Relaxed crystal structures

Ca4TiSn3Si4O20 (P-1), relaxed in HSE06:
{"group": "P-1", "cell": {"a": 6.687, "b": 7.931, "c": 7.908, "alpha": 67.74, "beta": 86.56, "gamma": 86.94}, "sites": [["Ca", "2i", 0.1062, 0.5564, 0.2199], ["Ca", "2i", 0.3695, 0.9609, 0.2887], ["Ti", "1a", 0, 0, 0], ["Sn", "1h", 0.5, 0.5, 0.5], ["Sn", "2i", 0.2494, 0.7508, 0.7522], ["Si", "2i", 0.1252, 0.1935, 0.557], ["Si", "2i", 0.3737, 0.3039, 0.9441], ["O", "2i", 0.0277, 0.2347, 0.3602], ["O", "2i", 0.0398, 0.8556, 0.2701], ["O", "2i", 0.1202, 0.8031, 0.9578], ["O", "2i", 0.2081, 0.4734, 0.9018], ["O", "2i", 0.2161, 0.3907, 0.5283], ["O", "2i", 0.2666, 0.1127, 0.9764], ["O", "2i", 0.2936, 0.0278, 0.5954], ["O", "2i", 0.3769, 0.7109, 0.5403], ["O", "2i", 0.4543, 0.6524, 0.2226], ["O", "2i", 0.4736, 0.263, 0.1392]]}

Ba3CaTiWO9 (P63mc), relaxed in HSE06:
{"group": "P6_3mc", "cell": {"a": 5.918, "c": 14.787}, "sites": [["Ba", "2a", 0, 0, 0], ["Ba", "2b", "1/3", "2/3", 0.133], ["Ba", "2b", "1/3", "2/3", 0.846], ["Ca", "2a", 0, 0, 0.2426], ["Ti", "2b", "1/3", "2/3", 0.5969], ["W", "2b", "1/3", "2/3", 0.403], ["O", "6c", 0.1752, 0.8248, 0.6512], ["O", "6c", 0.1784, 0.8216, 0.3381], ["O", "6c", 0.4811, 0.5189, 0.4894]]}

Ca2TiSnSi2O10 (P-1), relaxed in HSE06:
{"group": "P-1", "cell": {"a": 5.479, "b": 5.527, "c": 7.14, "alpha": 104.44, "beta": 103.81, "gamma": 105.65}, "sites": [["Ca", "2i", 0.3299, 0.6659, 0.2311], ["Ti", "1a", 0, 0, 0], ["Sn", "1b", 0, 0, 0.5], ["Si", "2i", 0.3231, 0.6844, 0.7524], ["O", "2i", 0.0778, 0.9253, 0.2407], ["O", "2i", 0.107, 0.6886, 0.8768], ["O", "2i", 0.2657, 0.3866, 0.6002], ["O", "2i", 0.3213, 0.8872, 0.6204], ["O", "2i", 0.3809, 0.2435, 0.0831]]}

CaPbTi2O6 (P4/mmm), relaxed in HSE06:
{"group": "P4/mmm", "cell": {"a": 5.494, "c": 3.881}, "sites": [["Ca", "1a", 0, 0, 0], ["Pb", "1c", 0.5, 0.5, 0], ["Ti", "2e", 0, 0.5, 0.5], ["O", "2f", 0, 0.5, 0], ["O", "4k", 0.2449, 0.2449, 0.5]]}
